Relaxed surfaces of Zr3NbNi2 (Fd-3m)

Miller indices refer to the conventional cell with roughly a = 12.1 Å. A slab's termination, or an adsorbate's site, needn't be the most stable one. Unless it was free, the lattice is the bulk crystal's, which may come from another functional.

A (111) slab (8 Nb, 16 Ni and 24 Zr atoms), relaxed in r2SCAN with the first 17 atoms held:
48
Lattice="8.4606 0 0 -4.2303 7.3271 0 0 0 27.2368" pbc="T T F"
Nb 0 0 11.427
Nb 4.23 0 11.427
Nb -2.115 3.664 11.427
Ni 6.345 1.221 12.178
Zr 0.478 2.718 12.681
Zr 3.752 2.718 12.681
Zr 2.115 5.554 12.681
Ni 2.115 0.3 12.829
Ni -0.798 5.345 12.829
Ni 5.028 5.345 12.829
Zr 4.708 0.276 14.408
Zr 7.983 0.276 14.408
Zr 6.345 3.112 14.408
Nb -2.115 6.106 14.881
Zr 2.115 1.773 15.355
Zr 0.478 4.609 15.355
Zr 3.752 4.609 15.355
Zr 0.506 2.735 7.715
Zr 3.724 2.735 7.715
Zr 2.115 5.521 7.715
Nb 6.345 1.221 7.931
Zr -2.115 4.213 8.432
Zr -3.754 7.052 8.432
Zr -0.476 7.052 8.432
Ni -0.81 1.975 10.001
Ni 5.041 1.975 10.001
Ni 2.115 7.042 10.001
Zr 2.115 1.745 10.216
Zr 0.454 4.623 10.216
Zr 3.777 4.623 10.216
Ni -2.115 6.106 10.681
Ni -2.115 4.539 16.916
Ni -3.472 6.889 16.916
Ni -0.758 6.889 16.916
Zr -0.5 2.154 17.203
Zr 4.73 2.154 17.203
Zr 2.115 6.683 17.203
Ni 2.115 3.664 17.429
Nb 2.115 1.205 18.282
Nb -0.014 4.893 18.282
Nb 4.244 4.893 18.282
Ni -2.115 6.106 18.95
Ni 0.699 2.846 19.528
Ni 3.531 2.846 19.528
Ni 2.115 5.298 19.528
Zr 4.489 0.15 19.697
Zr 8.202 0.15 19.697
Zr 6.345 3.364 19.697

A (111) slab (16 Nb, 32 Ni and 48 Zr atoms), relaxed in r2SCAN:
96
Lattice="8.4606 0 0 0 14.6542 0 0 0 28.8161" pbc="T T F"
Zr 2.115 4.396 8.133
Zr 4.763 14.148 8.082
Zr 7.928 14.148 8.082
Zr 6.345 11.216 8.187
Zr 0.433 7.286 8.288
Zr 3.797 7.286 8.288
Nb 2.115 1.168 9.024
Ni 0.227 2.467 9.166
Ni 4.003 2.467 9.166
Ni 2.115 13.523 9.171
Zr 6.345 1.665 9.521
Ni 5.069 9.285 9.64
Ni 7.622 9.285 9.64
Zr 4.7 4.801 9.684
Zr 7.991 4.801 9.684
Ni 6.345 7.086 9.652
Zr 0.354 11.814 9.703
Zr 3.876 11.814 9.703
Zr 2.115 9.065 9.914
Ni 6.345 13.494 10.119
Ni 2.115 6.02 10.184
Nb 0.163 0.103 10.884
Nb 4.068 0.103 10.884
Nb 2.115 3.458 10.954
Nb 0.01 7.336 11.121
Nb 4.22 7.336 11.121
Nb 6.345 11.026 11.081
Ni 6.345 8.57 11.903
Ni 2.115 1.212 12.038
Zr 4.763 2.765 12.068
Zr 7.927 2.765 12.068
Zr 2.115 12.829 12.082
Ni 6.345 0.328 12.207
Zr 6.345 5.534 12.263
Zr 0.485 10.069 12.314
Zr 3.746 10.069 12.314
Ni 4.987 12.804 12.293
Ni 7.704 12.804 12.293
Ni 0.857 5.257 12.361
Ni 3.373 5.257 12.361
Ni 2.115 7.581 12.48
Zr 0.45 0.331 13.948
Zr 3.78 0.331 13.948
Zr 2.115 3.082 14.033
Zr 4.724 7.546 14.026
Zr 7.967 7.546 14.026
Zr 6.345 10.482 13.967
Nb 6.345 13.517 14.333
Nb 2.115 6.021 14.483
Zr 6.345 1.803 14.784
Zr 2.115 9.057 14.849
Zr 0.494 11.993 14.79
Zr 3.737 11.993 14.79
Zr 4.681 4.553 14.868
Zr 8.01 4.553 14.868
Ni 6.345 11.958 16.336
Ni 0.757 6.735 16.523
Ni 3.473 6.735 16.523
Zr 4.715 9.47 16.502
Zr 7.976 9.47 16.502
Ni 5.087 14.281 16.455
Ni 7.603 14.281 16.455
Ni 2.115 4.557 16.609
Zr 2.115 14.005 16.553
Zr 0.533 2.12 16.748
Zr 3.697 2.12 16.748
Zr 6.345 6.709 16.734
Ni 6.345 3.673 16.778
Ni 2.115 10.969 16.913
Nb 2.115 8.513 17.735
Nb 4.24 12.202 17.695
Nb 8.45 12.202 17.695
Nb 6.345 1.427 17.862
Nb 4.393 4.782 17.932
Nb 8.298 4.782 17.932
Ni 6.345 13.519 18.632
Ni 2.115 6.045 18.697
Zr 6.345 10.473 18.902
Zr 0.47 0.084 19.132
Zr 3.76 0.084 19.132
Zr 4.584 7.725 19.113
Zr 8.107 7.725 19.113
Ni 0.839 10.254 19.176
Ni 3.391 10.254 19.176
Ni 2.115 12.453 19.164
Zr 2.115 3.22 19.295
Ni 4.457 2.418 19.65
Ni 8.233 2.418 19.65
Ni 6.345 6.016 19.645
Nb 6.345 3.717 19.792
Zr 4.664 12.252 20.528
Zr 8.027 12.252 20.528
Zr 2.115 8.323 20.63
Zr 6.345 0.489 20.683
Zr 0.533 5.391 20.734
Zr 3.697 5.391 20.734

A (110) slab (12 Nb, 24 Ni and 36 Zr atoms), relaxed in r2SCAN with the first 24 atoms held:
72
Lattice="8.4606 0 0 0 11.9651 0 0 0 26.3733" pbc="T T F"
Ni 2.115 5.419 11.73
Ni 6.345 6.546 11.73
Zr 4.708 1.496 12.05
Zr 7.983 1.496 12.05
Zr 0.478 10.469 12.05
Zr 3.752 10.469 12.05
Nb 2.115 2.991 12.528
Nb 6.345 8.974 12.528
Zr 4.708 4.487 13.006
Zr 7.983 4.487 13.006
Zr 0.478 7.478 13.006
Zr 3.752 7.478 13.006
Ni 2.115 0.564 13.325
Ni 6.345 11.401 13.325
Nb 0 0 14.643
Nb 4.23 0 14.643
Zr 6.345 2.171 14.643
Ni 0.798 2.427 14.643
Ni 3.433 2.427 14.643
Zr 2.115 5.163 14.643
Zr 6.345 6.802 14.643
Ni 5.028 9.538 14.643
Ni 7.663 9.538 14.643
Zr 2.115 9.794 14.643
Zr 4.593 4.572 7.941
Zr 8.098 4.572 7.941
Zr 0.363 7.393 7.941
Zr 3.867 7.393 7.941
Ni 2.115 0.382 8.006
Ni 6.345 11.583 8.006
Nb 2.115 2.911 8.275
Nb 6.345 9.054 8.275
Zr 4.688 1.585 8.751
Zr 8.003 1.585 8.751
Zr 0.458 10.381 8.751
Zr 3.772 10.381 8.751
Ni 2.115 5.398 9.059
Ni 6.345 6.567 9.059
Zr 2.115 0.737 10.448
Ni 0.837 3.524 10.392
Ni 3.393 3.524 10.392
Zr 6.345 3.794 10.358
Zr 2.115 8.171 10.358
Ni 5.068 8.441 10.392
Ni 7.623 8.441 10.392
Zr 6.345 11.228 10.448
Nb 0 5.983 10.476
Nb 4.23 5.983 10.476
Ni 2.115 0.559 16.018
Ni 6.345 11.406 16.018
Zr 4.757 4.502 16.324
Zr 7.934 4.502 16.324
Zr 0.527 7.463 16.324
Zr 3.703 7.463 16.324
Nb 2.115 3.036 16.692
Nb 6.345 8.93 16.692
Zr 4.769 1.433 17.29
Zr 7.922 1.433 17.29
Zr 0.539 10.532 17.29
Zr 3.692 10.532 17.29
Ni 2.115 5.48 17.561
Ni 6.345 6.485 17.561
Ni 0.598 3.488 18.614
Ni 3.632 3.488 18.614
Ni 4.828 8.477 18.614
Ni 7.863 8.477 18.614
Zr 2.115 1.081 18.817
Nb 0 5.983 18.759
Nb 4.23 5.983 18.759
Zr 6.345 10.884 18.817
Zr 6.345 3.67 18.97
Zr 2.115 8.295 18.97

A (100) slab (8 Nb, 16 Ni and 24 Zr atoms), relaxed in r2SCAN with the first 19 atoms held:
48
Lattice="8.4606 0 0 0 8.4606 0 0 0 26.7091" pbc="T T F"
Zr 0.478 2.593 11.167
Zr 3.752 2.593 11.167
Zr 0.478 5.868 11.167
Zr 3.752 5.868 11.167
Zr 6.345 4.23 11.843
Ni 6.345 1.318 12.099
Ni 6.345 7.143 12.099
Nb 0 0 12.663
Nb 4.23 0 12.663
Ni 2.115 1.318 13.227
Ni 2.115 7.143 13.227
Zr 2.115 4.23 13.483
Zr 4.708 2.593 14.158
Zr 7.983 2.593 14.158
Zr 4.708 5.868 14.158
Zr 7.983 5.868 14.158
Zr 6.345 0 14.834
Ni 0.798 0 15.09
Ni 3.433 0 15.09
Zr 6.345 0 7.641
Zr 0.446 1.554 8.224
Zr 3.785 1.554 8.224
Zr 0.446 6.907 8.224
Zr 3.785 6.907 8.224
Zr 2.115 4.23 8.938
Ni 4.68 4.23 9.22
Ni 8.011 4.23 9.22
Nb 6.345 2.209 9.603
Nb 6.345 6.251 9.603
Ni 5.044 0 10.227
Ni 7.647 0 10.227
Zr 2.115 0 10.467
Nb 2.115 2.142 15.605
Nb 2.115 6.319 15.605
Ni 0.619 4.23 16.246
Ni 3.611 4.23 16.246
Zr 6.345 4.23 16.476
Zr 4.672 1.58 17.21
Zr 8.019 1.58 17.21
Zr 4.672 6.88 17.21
Zr 8.019 6.88 17.21
Zr 2.115 0 17.802
Ni 2.115 2.958 17.924
Ni 2.115 5.503 17.924
Ni 6.345 2.979 18.655
Nb 0.161 4.23 18.669
Nb 4.069 4.23 18.669
Ni 6.345 5.482 18.655

A (331) slab (16 Nb, 32 Ni and 48 Zr atoms), relaxed in r2SCAN with the first 41 atoms held:
96
Lattice="8.4606 0 0 4.2303 18.4394 0 0 0 26.6" pbc="T T F"
Ni 2.115 0.247 11.014
Ni 6.345 11.399 11.093
Nb 10.576 15.043 11.053
Zr 2.115 5.025 11.241
Ni 10.576 17.588 11.273
Zr 6.345 2.113 11.928
Ni 0.798 2.363 11.869
Ni 3.433 2.363 11.869
Zr 4.708 13.697 11.861
Zr 7.983 13.697 11.861
Zr 3.752 7.654 12.304
Zr 8.938 7.654 12.304
Nb 0 0 12.426
Nb 4.23 0 12.426
Nb 6.345 9.22 12.426
Zr 3.752 10.785 12.548
Zr 8.938 10.785 12.548
Zr 6.345 16.326 12.924
Zr 4.708 4.743 12.99
Zr 7.983 4.743 12.99
Ni 9.258 16.077 12.983
Ni 11.893 16.077 12.983
Ni 2.115 0.851 13.579
Zr 10.576 13.414 13.61
Nb 2.115 3.397 13.798
Ni 6.345 7.04 13.759
Ni 10.576 18.193 13.838
Ni 2.115 5.942 14.018
Zr 6.345 11.818 13.986
Zr 4.708 2.051 14.606
Zr 7.983 2.051 14.606
Ni 5.028 9.156 14.614
Ni 7.663 9.156 14.614
Zr 2.115 8.907 14.672
Zr 4.708 14.448 15.049
Zr 7.983 14.448 15.049
Nb 4.23 6.793 15.171
Nb 8.461 6.793 15.171
Nb 10.576 16.013 15.171
Zr 4.708 17.579 15.293
Zr 7.983 17.579 15.293
Zr 3.993 9.975 7.627
Zr 8.698 9.975 7.627
Nb 6.345 8.127 8.323
Ni 10.576 11.824 8.452
Ni 6.345 5.637 8.628
Zr 10.576 16.432 8.628
Ni 6.345 10.647 8.654
Ni 2.115 4.874 8.823
Zr 3.76 7.018 9.043
Zr 8.931 7.018 9.043
Zr 6.345 13.497 8.983
Ni 3.421 14.001 9.206
Ni 9.27 14.001 9.206
Zr 4.711 0.724 9.586
Zr 7.98 0.724 9.586
Nb 2.115 2.407 9.675
Zr 4.701 3.873 9.813
Zr 7.99 3.873 9.813
Nb 4.242 11.671 9.792
Nb 8.449 11.671 9.792
Zr 10.576 9.564 10.12
Ni 5.023 9.207 10.24
Ni 7.668 9.207 10.24
Zr 4.717 16.356 10.248
Zr 7.974 16.356 10.248
Zr 6.345 6.527 10.925
Ni 10.576 12.472 11.03
Zr 6.345 4.721 15.637
Ni 3.405 4.426 15.733
Ni 9.286 4.426 15.733
Zr 3.694 11.559 15.748
Zr 8.996 11.559 15.748
Zr 2.115 1.64 16.414
Ni 6.345 7.587 16.428
Nb 6.345 10.231 16.436
Ni 10.576 13.812 16.52
Zr 6.345 0.085 16.74
Ni 2.115 6.469 16.665
Ni 6.345 12.822 16.682
Ni 9.047 15.93 17.11
Ni 12.104 15.93 17.11
Zr 3.715 8.791 17.361
Zr 8.976 8.791 17.361
Zr 6.345 15.89 17.426
Zr 4.709 2.922 17.568
Zr 7.982 2.922 17.568
Nb 4.257 13.52 17.778
Nb 8.434 13.52 17.778
Nb 2.115 4.173 17.906
Zr 4.661 6.004 17.972
Zr 8.03 6.004 17.972
Ni 4.823 11.078 18.24
Ni 7.868 11.078 18.24
Zr 10.576 11.418 18.465
Zr 6.345 8.85 18.898

A (311) slab (12 Nb, 24 Ni and 36 Zr atoms), relaxed in r2SCAN with the first 26 atoms held:
72
Lattice="8.4606 0 0 -4.2303 14.0303 0 0 0 25.6625" pbc="T T F"
Zr 2.115 8.579 10.947
Nb -2.115 10.842 11.108
Zr 2.115 13.104 11.268
Ni -3.433 12.995 11.499
Ni -0.798 12.995 11.499
Zr -0.478 1.708 11.762
Zr 4.708 1.708 11.762
Zr 2.115 3.477 11.849
Ni 6.345 6.702 11.839
Zr 0.478 10.636 12.664
Zr 3.752 10.636 12.664
Nb 2.115 0.638 12.911
Ni 2.115 6.221 12.86
Nb 0 7.653 12.911
Nb 4.23 7.653 12.911
Ni -2.115 9.085 12.963
Zr -0.478 4.67 13.159
Zr 4.708 4.67 13.159
Ni 2.115 8.604 13.983
Zr -2.115 11.829 13.974
Zr 0.478 13.598 14.061
Zr 3.752 13.598 14.061
Ni 0.798 2.31 14.323
Ni 3.433 2.31 14.323
Zr 6.345 2.201 14.555
Nb 2.115 4.464 14.715
Nb 6.345 3.39 7.835
Zr 2.115 5.416 7.831
Ni -0.464 5.297 8.243
Ni 4.694 5.297 8.243
Zr 0.452 8.162 8.31
Zr 3.779 8.162 8.31
Zr -2.115 10.042 8.277
Ni 2.115 12.972 8.684
Zr 0.502 2.946 9.076
Zr 3.728 2.946 9.076
Nb -2.115 7.023 9.159
Nb 0.034 0.037 9.291
Nb 4.196 0.037 9.291
Ni 6.345 1.5 9.42
Ni -2.115 12.585 9.395
Zr 0.451 11.064 9.498
Zr 3.779 11.064 9.498
Ni 2.115 0.91 10.351
Zr 6.345 4.179 10.464
Zr 0.468 5.957 10.529
Zr 3.762 5.957 10.529
Ni -0.808 8.655 10.663
Ni 5.039 8.655 10.663
Zr 6.345 6.667 14.871
Ni 0.809 6.636 15.136
Ni 3.421 6.636 15.136
Zr -0.45 9.349 15.276
Zr 4.68 9.349 15.276
Ni 2.115 0.304 15.499
Zr 2.115 11.183 15.505
Ni 2.115 13.868 16.181
Zr -0.446 4.227 16.326
Zr 4.676 4.227 16.326
Ni 2.115 2.706 16.419
Nb 0.053 1.258 16.542
Nb 4.177 1.258 16.542
Nb 2.115 8.198 16.69
Zr -0.473 12.394 16.802
Zr 4.703 12.394 16.802
Ni 6.345 2.314 17.13
Zr -0.447 7.122 17.466
Zr 4.677 7.122 17.466
Ni 0.571 10.093 17.455
Ni 3.659 10.093 17.455
Zr 2.115 5.25 17.559
Zr -2.115 9.927 17.834

A (211) slab (20 Nb, 40 Ni and 60 Zr atoms), relaxed in r2SCAN with the first 46 atoms held:
120
Lattice="8.4606 0 0 0 20.7241 0 0 0 27.2118" pbc="T T F"
Zr 0.478 2.981 11.439
Zr 3.752 2.981 11.439
Zr 0.478 8.162 11.439
Zr 3.752 8.162 11.439
Ni 6.345 1.401 11.464
Ni 0.798 15.218 11.624
Ni 3.433 15.218 11.624
Zr 6.345 9.889 11.833
Zr 6.345 15.07 11.833
Ni 2.115 0.75 12.385
Nb 6.345 6.908 12.385
Ni 2.115 13.066 12.385
Nb 2.115 17.27 12.385
Zr 6.345 3.927 12.936
Zr 6.345 19.47 12.936
Ni 0.798 19.323 13.145
Ni 3.433 19.323 13.145
Zr 0.478 5.654 13.33
Zr 3.752 5.654 13.33
Zr 0.478 10.835 13.33
Zr 3.752 10.835 13.33
Ni 6.345 12.415 13.306
Nb 0 13.816 13.606
Nb 4.23 13.816 13.606
Zr 4.708 1.254 13.882
Zr 7.983 1.254 13.882
Ni 2.115 15.218 13.906
Zr 4.708 16.797 13.882
Zr 7.983 16.797 13.882
Ni 5.028 8.309 14.066
Ni 7.663 8.309 14.066
Zr 2.115 2.981 14.275
Zr 2.115 8.162 14.275
Nb 2.115 0 14.827
Ni 6.345 6.158 14.827
Nb 6.345 10.362 14.827
Ni 6.345 14.566 14.827
Zr 2.115 12.562 15.379
Zr 2.115 17.743 15.379
Ni 5.028 12.415 15.588
Ni 7.663 12.415 15.588
Ni 2.115 5.507 15.748
Zr 4.708 3.927 15.772
Zr 7.983 3.927 15.772
Zr 4.708 19.47 15.772
Zr 7.983 19.47 15.772
Nb 6.345 0.097 7.72
Ni 2.115 5.674 8.002
Zr 6.345 17.925 8.216
Zr 6.345 12.42 8.264
Zr 0.115 3.941 8.372
Zr 4.115 3.941 8.372
Zr 0.496 19.547 8.444
Zr 3.735 19.547 8.444
Ni 6.345 5.567 8.718
Nb 4.249 6.923 8.653
Nb 8.442 6.923 8.653
Ni 0.543 12.253 8.689
Ni 3.687 12.253 8.689
Zr 4.719 9.826 8.976
Zr 7.972 9.826 8.976
Zr 4.76 15.137 9.081
Zr 7.931 15.137 9.081
Ni 5.025 1.469 9.232
Ni 7.666 1.469 9.232
Ni 2.115 8.185 9.325
Zr 2.115 16.867 9.343
Zr 2.115 1.29 9.385
Nb 2.115 13.953 9.84
Ni 6.345 7.729 9.893
Ni 6.345 19.997 9.967
Nb 6.345 3.541 10.109
Zr 2.115 5.521 10.439
Zr 2.115 10.805 10.427
Ni 4.84 5.602 10.726
Ni 7.851 5.602 10.726
Zr 4.687 17.755 10.898
Zr 8.004 17.755 10.898
Ni 2.115 19.325 10.873
Zr 4.674 12.564 10.962
Zr 8.017 12.564 10.962
Nb 0.023 0 11.153
Nb 4.207 0 11.153
Nb 0.013 6.899 16.023
Nb 4.217 6.899 16.023
Zr 0.424 9.893 16.279
Zr 3.807 9.893 16.279
Zr 0.475 15.042 16.285
Zr 3.756 15.042 16.285
Ni 6.345 8.303 16.406
Ni 0.61 1.326 16.5
Ni 3.621 1.326 16.5
Zr 6.345 16.801 16.624
Zr 6.345 1.372 16.794
Nb 2.115 3.393 17.123
Ni 2.115 19.979 17.284
Ni 2.115 7.649 17.374
Nb 6.345 13.719 17.372
Zr 6.345 5.558 17.808
Ni 0.755 5.448 17.921
Ni 3.475 5.448 17.921
Zr 6.345 10.709 17.922
Zr 0.524 12.512 18.126
Zr 3.707 12.512 18.126
Ni 6.345 19.348 18.088
Zr 0.51 17.787 18.195
Zr 3.72 17.787 18.195
Ni 2.115 1.368 18.513
Nb 0.023 20.672 18.548
Nb 4.207 20.672 18.548
Ni 4.71 15.302 18.615
Ni 7.981 15.302 18.615
Zr 4.728 7.946 18.667
Zr 7.963 7.946 18.667
Zr 2.115 9.777 18.748
Zr 4.357 2.935 18.864
Zr 8.334 2.935 18.864
Zr 2.115 15.193 19.106
Ni 6.345 1.186 19.228
Nb 6.345 17.164 19.307

A (210) slab (16 Nb, 32 Ni and 48 Zr atoms), relaxed in r2SCAN with the first 36 atoms held:
96
Lattice="11.9651 0 0 -5.9825 13.3774 0 0 0 25.9541" pbc="T T F"
Ni -0.564 13.125 11.009
Zr -2.171 8.695 11.097
Zr 5.163 8.695 11.097
Ni -0.564 4.265 11.184
Zr 4.487 2.611 11.399
Ni 2.427 7.445 11.513
Zr 7.478 1.704 11.701
Nb 2.991 0 11.765
Nb 0 6.689 11.765
Zr 4.487 11.673 11.83
Ni -2.427 5.932 12.018
Zr -4.487 10.766 12.132
Ni 0.564 9.112 12.347
Zr 2.171 4.682 12.434
Zr 6.802 4.682 12.434
Ni 0.564 0.252 12.522
Zr 1.496 11.975 12.736
Ni 9.538 3.432 12.851
Zr -1.496 11.069 13.039
Nb 0 2.675 13.103
Nb 2.991 9.364 13.103
Zr 7.478 7.66 13.168
Ni 2.427 1.919 13.355
Zr 4.487 6.753 13.47
Ni -0.564 5.099 13.684
Zr 5.163 0.669 13.772
Zr 9.794 0.669 13.772
Ni 5.419 9.616 13.86
Zr -1.496 7.962 14.074
Ni -3.555 12.796 14.189
Nb 8.974 5.351 14.441
Zr 1.496 7.055 14.376
Nb 5.983 12.04 14.441
Zr 4.487 3.647 14.505
Ni 3.555 11.283 14.693
Zr 7.478 2.74 14.808
Zr 1.355 10.396 7.914
Nb 6.173 5.362 7.956
Ni 3.73 5.827 7.986
Ni 8.572 4.635 8.299
Zr 3.802 3.228 8.368
Zr -1.467 9.81 8.354
Zr -0.853 3.381 8.605
Ni 5.468 7.796 8.692
Ni -0.499 12.331 8.683
Zr 4.335 10.672 8.837
Nb 2.927 8.059 9.041
Nb 6.045 1.409 9.058
Ni 8.545 2.097 9.14
Zr -1.449 6.367 9.105
Zr 7.366 9.648 9.125
Zr 1.46 5.398 9.395
Ni 3.63 0.674 9.462
Zr -4.979 12.785 9.636
Zr 2.169 12.762 9.657
Ni 6.436 3.793 9.753
Ni 0.51 8.28 9.801
Zr 7.529 6.657 10.02
Ni -2.554 11.437 10.077
Zr 4.437 5.704 10.37
Zr 1.503 2.32 10.454
Nb 8.968 4.029 10.529
Nb 0.048 10.757 10.526
Zr 10.554 1.302 10.747
Ni 2.481 9.942 10.676
Ni 0.578 1.107 15.015
Ni 6.456 5.433 15.145
Zr -3.76 10.088 15.143
Zr 0.798 10.053 15.058
Zr 1.446 4.008 15.404
Ni 3.546 8.814 15.526
Zr 10.443 3.056 15.713
Nb 6.008 8.004 15.673
Nb 3.087 1.215 15.805
Zr 1.58 13.071 15.908
Ni 8.489 7.294 15.991
Ni 5.651 1.539 16.319
Zr -1.475 12.067 16.258
Ni 5.388 10.454 16.389
Zr -0.785 5.945 16.541
Zr 3.83 5.991 16.514
Ni 8.359 4.735 16.838
Zr 4.494 13.356 16.792
Ni 3.459 3.324 16.965
Zr -4.616 12.382 16.99
Zr -1.494 8.912 17.094
Nb 2.994 10.722 17.143
Nb 5.928 3.977 17.175
Zr 1.721 8.114 17.377
Ni 0.494 10.631 17.446
Zr 0.801 1.995 17.467
Ni 6.595 6.417 17.484
Zr 8.191 2.295 17.746
Zr 7.484 9.159 17.959
Zr 4.718 8.346 18.219
Nb 8.9 6.617 18.272
